Relaxed crystal structures

ScTi5N6 (C2/m), relaxed in r2SCAN:
{"group": "C2/m", "cell": {"a": 5.23, "b": 9.058, "c": 5.234, "beta": 109.49}, "sites": [["Sc", "2a", 0, 0, 0], ["Ti", "2d", 0, 0.5, 0.5], ["Ti", "4g", 0, 0.3334, 0], ["Ti", "4h", 0, 0.1661, 0.5], ["N", "4i", 0.2544, 0, 0.7481], ["N", "8j", 0.2459, 0.3308, 0.7445]]}
